Relaxed structures from a DFT study of Ta((CH3)3CN) adsorbed on Al-terminated Al3Ta(110)

They can include metastable forms and reference structures, such as a clean host or a free molecule. Learned potentials proposed many of the starting structures, and made any amorphous part.

A slab (Al66C4H9NTa19), relaxed in rev-vdW-DF2 with the first 48 atoms held:
99
Lattice="10.8783 0 0 -2.7196 12.8247 0 0 0 27.5" pbc="T T F"
Al 1.36 2.138 6
Al 4.079 2.138 6
Al 6.799 2.138 6
Al 9.518 2.138 6
Al -1.36 6.412 6
Al 1.36 6.412 6
Al 4.079 6.412 6
Al 6.799 6.412 6
Al -1.36 10.687 6
Al 1.36 10.687 6
Al 4.079 10.687 6
Al 6.799 10.687 6
Al 0 0 7.36
Ta 2.72 0 7.36
Al 5.439 0 7.36
Ta 8.159 0 7.36
Ta 0 4.275 7.36
Al 2.72 4.275 7.36
Ta 5.439 4.275 7.36
Al 8.159 4.275 7.36
Al 0 8.55 7.36
Ta 2.72 8.55 7.36
Al 5.439 8.55 7.36
Ta 8.159 8.55 7.36
Al 1.36 2.138 8.72
Al 4.079 2.138 8.72
Al 6.799 2.138 8.72
Al 9.518 2.138 8.72
Al -1.36 6.412 8.72
Al 1.36 6.412 8.72
Al 4.079 6.412 8.72
Al 6.799 6.412 8.72
Al -1.36 10.687 8.72
Al 1.36 10.687 8.72
Al 4.079 10.687 8.72
Al 6.799 10.687 8.72
Ta 0 0 10.079
Al 2.72 0 10.079
Ta 5.439 0 10.079
Al 8.159 0 10.079
Al 0 4.275 10.079
Ta 2.72 4.275 10.079
Al 5.439 4.275 10.079
Ta 8.159 4.275 10.079
Ta 0 8.55 10.079
Al 2.72 8.55 10.079
Ta 5.439 8.55 10.079
Al 8.159 8.55 10.079
Al 1.354 2.147 11.439
Al 6.797 2.14 11.419
Al 9.525 2.127 11.424
Al 4.08 2.158 11.429
Al 1.351 6.417 11.411
Al 4.075 6.414 11.41
Al 6.788 6.406 11.411
Al 9.507 6.417 11.409
Al 4.083 10.681 11.415
Al 6.804 10.69 11.413
Al -1.366 10.676 11.47
Al 1.365 10.687 11.459
Ta 2.738 0.029 12.65
Ta -0.019 4.281 12.794
Ta 5.425 4.265 12.794
Ta 2.699 8.547 12.791
Ta 8.119 8.533 12.767
Ta 5.445 12.808 12.803
Al 2.712 4.302 12.921
Al 5.439 0.005 12.987
Al 8.139 4.274 12.994
Al 5.406 8.523 12.982
Al -0.023 8.554 12.957
Al -2.677 12.781 13.197
Al 6.771 6.404 14.048
Al 9.486 6.413 14.048
Al 6.785 2.139 14.068
Al 9.479 2.151 14.07
Al 1.334 6.421 14.056
Al 4.058 6.413 14.057
Al 6.736 10.637 14.06
Al 4.02 10.672 14.067
Al 4.052 2.165 14.178
Al 1.296 2.307 14.221
Al 1.274 10.68 14.229
Al -1.479 10.425 14.355
Ta -0.358 12.759 15.125
N 2.699 1.956 15.599
H 2.156 4.519 16.444
H 3.918 4.249 16.504
C 2.726 2.49 16.997
C 2.962 4.004 16.991
H 0.554 2.669 17.146
H 4.833 1.984 17.252
H 1.192 1.093 17.69
C 1.386 2.18 17.679
H 3.711 0.702 17.781
C 3.869 1.794 17.75
H 2.986 4.398 18.02
H 1.383 2.539 18.72
H 3.939 2.157 18.787

A slab (Al66C4H9NTa19), relaxed in rev-vdW-DF2 with the first 48 atoms held:
99
Lattice="10.8783 0 0 -2.7196 12.8247 0 0 0 27.5" pbc="T T F"
Al 1.36 2.138 6
Al 4.079 2.138 6
Al 6.799 2.138 6
Al 9.518 2.138 6
Al -1.36 6.412 6
Al 1.36 6.412 6
Al 4.079 6.412 6
Al 6.799 6.412 6
Al -1.36 10.687 6
Al 1.36 10.687 6
Al 4.079 10.687 6
Al 6.799 10.687 6
Al 0 0 7.36
Ta 2.72 0 7.36
Al 5.439 0 7.36
Ta 8.159 0 7.36
Ta 0 4.275 7.36
Al 2.72 4.275 7.36
Ta 5.439 4.275 7.36
Al 8.159 4.275 7.36
Al 0 8.55 7.36
Ta 2.72 8.55 7.36
Al 5.439 8.55 7.36
Ta 8.159 8.55 7.36
Al 1.36 2.138 8.72
Al 4.079 2.138 8.72
Al 6.799 2.138 8.72
Al 9.518 2.138 8.72
Al -1.36 6.412 8.72
Al 1.36 6.412 8.72
Al 4.079 6.412 8.72
Al 6.799 6.412 8.72
Al -1.36 10.687 8.72
Al 1.36 10.687 8.72
Al 4.079 10.687 8.72
Al 6.799 10.687 8.72
Ta 0 0 10.079
Al 2.72 0 10.079
Ta 5.439 0 10.079
Al 8.159 0 10.079
Al 0 4.275 10.079
Ta 2.72 4.275 10.079
Al 5.439 4.275 10.079
Ta 8.159 4.275 10.079
Ta 0 8.55 10.079
Al 2.72 8.55 10.079
Ta 5.439 8.55 10.079
Al 8.159 8.55 10.079
Al 1.357 2.131 11.418
Al 4.071 2.134 11.415
Al 6.795 2.143 11.415
Al 9.515 2.142 11.418
Al -1.352 6.398 11.44
Al 1.361 6.407 11.39
Al 4.08 6.42 11.405
Al 6.792 6.415 11.424
Al -1.359 10.685 11.447
Al 1.36 10.692 11.414
Al 4.081 10.691 11.412
Al 6.796 10.693 11.473
Ta 8.181 8.508 12.69
Ta 8.134 0.016 12.778
Ta 0.003 4.291 12.809
Ta 5.426 4.284 12.786
Ta 2.723 8.556 12.782
Ta -0.014 12.809 12.796
Al 0.008 8.529 12.926
Al 5.419 0.014 12.997
Al 2.72 4.259 12.991
Al 8.157 4.323 13.026
Al 5.463 8.612 13.033
Al 8.138 12.805 12.995
Al 1.395 6.407 14.008
Al 4.056 6.419 14.047
Al 1.342 2.14 14.06
Al 4.062 2.136 14.055
Al 6.788 2.146 14.054
Al 9.5 2.144 14.06
Al 6.71 6.36 14.137
Al 1.327 10.683 14.063
Al 4.046 10.714 14.068
Al -1.429 10.649 14.185
Al -1.309 6.441 14.259
Al 6.727 10.837 14.311
Ta 7.957 8.493 15.278
N 9.265 7.248 15.985
H -0.952 4.716 16.733
H 0.903 6.407 16.737
H 0.6 8.094 17.237
C -1.163 6.81 17.314
H 8.318 5.138 17.385
C 0.35 7.044 17.447
C 9.399 5.317 17.493
H 7.888 7.471 18.303
H -1.692 8.707 18.251
C 8.976 7.633 18.382
H 9.717 4.968 18.488
H 0.695 6.79 18.462
H 9.288 7.347 19.399

A slab (Al66C4H9NTa19), relaxed in rev-vdW-DF2 with the first 48 atoms held:
99
Lattice="10.8783 0 0 -2.7196 12.8247 0 0 0 27.5" pbc="T T F"
Al 1.36 2.138 6
Al 4.079 2.138 6
Al 6.799 2.138 6
Al 9.518 2.138 6
Al -1.36 6.412 6
Al 1.36 6.412 6
Al 4.079 6.412 6
Al 6.799 6.412 6
Al -1.36 10.687 6
Al 1.36 10.687 6
Al 4.079 10.687 6
Al 6.799 10.687 6
Al 0 0 7.36
Ta 2.72 0 7.36
Al 5.439 0 7.36
Ta 8.159 0 7.36
Ta 0 4.275 7.36
Al 2.72 4.275 7.36
Ta 5.439 4.275 7.36
Al 8.159 4.275 7.36
Al 0 8.55 7.36
Ta 2.72 8.55 7.36
Al 5.439 8.55 7.36
Ta 8.159 8.55 7.36
Al 1.36 2.138 8.72
Al 4.079 2.138 8.72
Al 6.799 2.138 8.72
Al 9.518 2.138 8.72
Al -1.36 6.412 8.72
Al 1.36 6.412 8.72
Al 4.079 6.412 8.72
Al 6.799 6.412 8.72
Al -1.36 10.687 8.72
Al 1.36 10.687 8.72
Al 4.079 10.687 8.72
Al 6.799 10.687 8.72
Ta 0 0 10.079
Al 2.72 0 10.079
Ta 5.439 0 10.079
Al 8.159 0 10.079
Al 0 4.275 10.079
Ta 2.72 4.275 10.079
Al 5.439 4.275 10.079
Ta 8.159 4.275 10.079
Ta 0 8.55 10.079
Al 2.72 8.55 10.079
Ta 5.439 8.55 10.079
Al 8.159 8.55 10.079
Al 1.366 2.148 11.422
Al 4.073 2.128 11.439
Al 6.799 2.116 11.429
Al 9.517 2.135 11.421
Al -1.356 6.419 11.414
Al 1.365 6.41 11.415
Al -1.374 10.685 11.413
Al 1.345 10.691 11.406
Al 4.076 10.684 11.407
Al 6.794 10.685 11.415
Al 4.073 6.426 11.47
Al 6.805 6.412 11.457
Ta 5.457 4.248 12.651
Ta 2.697 0.007 12.788
Ta 0.006 4.29 12.802
Ta 8.139 8.544 12.782
Ta 2.68 8.578 12.777
Ta 5.426 12.821 12.799
Al 2.712 12.8 12.916
Al 8.159 4.265 12.988
Al 5.422 8.547 12.956
Al -0.039 8.575 12.983
Al 8.14 12.823 12.997
Al 2.76 4.323 13.195
Al 1.317 2.127 14.067
Al 9.5 2.13 14.069
Al 9.458 6.425 14.065
Al 1.294 6.463 14.062
Al -1.389 10.691 14.052
Al 1.323 10.691 14.053
Al 4.056 10.683 14.051
Al 6.78 10.686 14.055
Al 4.015 1.97 14.221
Al 6.774 2.11 14.176
Al 6.712 6.415 14.225
Al 3.959 6.679 14.355
Ta 5.071 4.34 15.125
N 5.42 2.318 15.596
H 2.349 12.545 16.411
H 6.801 0.126 16.544
C 5.809 0.294 16.993
C 5.453 1.784 16.994
H 3.302 1.421 17.092
H 7.503 2.465 17.3
C 4.075 1.983 17.64
H 3.789 3.05 17.634
C 6.516 2.567 17.779
H 6.264 3.643 17.817
H 3.103 12.721 18.02
H 4.077 1.634 18.684
H 6.595 2.202 18.814

A slab (Al66C4H9NTa19), relaxed in rev-vdW-DF2 with the first 48 atoms held:
99
Lattice="10.8783 0 0 -2.7196 12.8247 0 0 0 27.5" pbc="T T F"
Al 1.36 2.138 6
Al 4.079 2.138 6
Al 6.799 2.138 6
Al 9.518 2.138 6
Al -1.36 6.412 6
Al 1.36 6.412 6
Al 4.079 6.412 6
Al 6.799 6.412 6
Al -1.36 10.687 6
Al 1.36 10.687 6
Al 4.079 10.687 6
Al 6.799 10.687 6
Al 0 0 7.36
Ta 2.72 0 7.36
Al 5.439 0 7.36
Ta 8.159 0 7.36
Ta 0 4.275 7.36
Al 2.72 4.275 7.36
Ta 5.439 4.275 7.36
Al 8.159 4.275 7.36
Al 0 8.55 7.36
Ta 2.72 8.55 7.36
Al 5.439 8.55 7.36
Ta 8.159 8.55 7.36
Al 1.36 2.138 8.72
Al 4.079 2.138 8.72
Al 6.799 2.138 8.72
Al 9.518 2.138 8.72
Al -1.36 6.412 8.72
Al 1.36 6.412 8.72
Al 4.079 6.412 8.72
Al 6.799 6.412 8.72
Al -1.36 10.687 8.72
Al 1.36 10.687 8.72
Al 4.079 10.687 8.72
Al 6.799 10.687 8.72
Ta 0 0 10.079
Al 2.72 0 10.079
Ta 5.439 0 10.079
Al 8.159 0 10.079
Al 0 4.275 10.079
Ta 2.72 4.275 10.079
Al 5.439 4.275 10.079
Ta 8.159 4.275 10.079
Ta 0 8.55 10.079
Al 2.72 8.55 10.079
Ta 5.439 8.55 10.079
Al 8.159 8.55 10.079
Al 1.357 2.132 11.418
Al 4.071 2.134 11.415
Al 6.795 2.143 11.415
Al 9.515 2.142 11.418
Al -1.352 6.399 11.44
Al 1.361 6.407 11.39
Al 4.08 6.42 11.405
Al 6.792 6.415 11.423
Al -1.359 10.686 11.447
Al 1.36 10.692 11.414
Al 4.081 10.691 11.412
Al 6.796 10.693 11.473
Ta 8.181 8.508 12.69
Ta 8.134 0.017 12.777
Ta 0.003 4.292 12.81
Ta 5.426 4.285 12.786
Ta 2.723 8.557 12.782
Ta -0.015 12.809 12.796
Al 0.009 8.529 12.925
Al 5.419 0.015 12.997
Al 2.72 4.259 12.991
Al 8.157 4.324 13.026
Al 5.463 8.613 13.033
Al 8.138 12.806 12.994
Al 1.395 6.408 14.009
Al 4.056 6.419 14.047
Al 1.342 2.14 14.06
Al 4.062 2.137 14.056
Al 6.787 2.146 14.054
Al 9.5 2.145 14.06
Al 6.71 6.359 14.137
Al 1.327 10.683 14.063
Al 4.045 10.715 14.068
Al -1.431 10.649 14.184
Al -1.309 6.445 14.26
Al 6.726 10.84 14.31
Ta 7.95 8.495 15.277
N 9.264 7.256 15.984
H -0.863 4.748 16.73
H 0.925 6.515 16.744
C -1.159 6.83 17.314
H 0.552 8.183 17.261
H 8.386 5.105 17.366
C 9.459 5.325 17.486
C 0.343 7.121 17.459
H 7.86 7.417 18.29
H -1.767 8.703 18.253
C 8.94 7.62 18.379
H 9.778 4.986 18.483
H 0.693 6.87 18.472
H 9.255 7.344 19.398

A slab (Al66C4H9NTa19), relaxed in rev-vdW-DF2 with the first 48 atoms held:
99
Lattice="10.8783 0 0 -2.7196 12.8247 0 0 0 27.5" pbc="T T F"
Al 1.36 2.138 6
Al 4.079 2.138 6
Al 6.799 2.138 6
Al 9.518 2.138 6
Al -1.36 6.412 6
Al 1.36 6.412 6
Al 4.079 6.412 6
Al 6.799 6.412 6
Al -1.36 10.687 6
Al 1.36 10.687 6
Al 4.079 10.687 6
Al 6.799 10.687 6
Al 0 0 7.36
Ta 2.72 0 7.36
Al 5.439 0 7.36
Ta 8.159 0 7.36
Ta 0 4.275 7.36
Al 2.72 4.275 7.36
Ta 5.439 4.275 7.36
Al 8.159 4.275 7.36
Al 0 8.55 7.36
Ta 2.72 8.55 7.36
Al 5.439 8.55 7.36
Ta 8.159 8.55 7.36
Al 1.36 2.138 8.72
Al 4.079 2.138 8.72
Al 6.799 2.138 8.72
Al 9.518 2.138 8.72
Al -1.36 6.412 8.72
Al 1.36 6.412 8.72
Al 4.079 6.412 8.72
Al 6.799 6.412 8.72
Al -1.36 10.687 8.72
Al 1.36 10.687 8.72
Al 4.079 10.687 8.72
Al 6.799 10.687 8.72
Ta 0 0 10.079
Al 2.72 0 10.079
Ta 5.439 0 10.079
Al 8.159 0 10.079
Al 0 4.275 10.079
Ta 2.72 4.275 10.079
Al 5.439 4.275 10.079
Ta 8.159 4.275 10.079
Ta 0 8.55 10.079
Al 2.72 8.55 10.079
Ta 5.439 8.55 10.079
Al 8.159 8.55 10.079
Al 1.356 2.131 11.418
Al 4.071 2.134 11.415
Al 6.795 2.143 11.415
Al 9.515 2.141 11.418
Al -1.352 6.398 11.439
Al 1.361 6.407 11.391
Al 4.08 6.42 11.405
Al 6.791 6.415 11.422
Al -1.359 10.685 11.448
Al 1.36 10.692 11.414
Al 4.081 10.691 11.412
Al 6.796 10.693 11.473
Ta 8.181 8.507 12.69
Ta 8.134 0.016 12.778
Ta 0.003 4.29 12.809
Ta 5.425 4.284 12.786
Ta 2.722 8.557 12.782
Ta -0.015 12.809 12.796
Al 0.008 8.529 12.928
Al 5.419 0.015 12.997
Al 2.719 4.259 12.991
Al 8.156 4.323 13.024
Al 5.463 8.613 13.034
Al 8.138 12.805 12.995
Al 1.394 6.407 14.011
Al 4.055 6.419 14.047
Al 1.341 2.14 14.06
Al 4.062 2.136 14.056
Al 6.787 2.146 14.054
Al 9.5 2.144 14.06
Al 6.708 6.359 14.134
Al 1.326 10.684 14.063
Al 4.045 10.715 14.068
Al -1.431 10.649 14.188
Al -1.311 6.44 14.256
Al 6.726 10.839 14.311
Ta 7.951 8.493 15.276
N 9.237 7.225 15.986
H 9.873 4.669 16.679
H 0.847 6.365 16.786
H 8.243 5.072 17.282
C -1.237 6.745 17.315
H 0.526 8.03 17.347
C 9.319 5.247 17.436
C 0.271 6.972 17.505
H 7.782 7.374 18.262
H -1.798 8.612 18.294
H 9.598 4.867 18.431
C 8.866 7.534 18.384
H 0.585 6.677 18.519
H 9.144 7.215 19.4
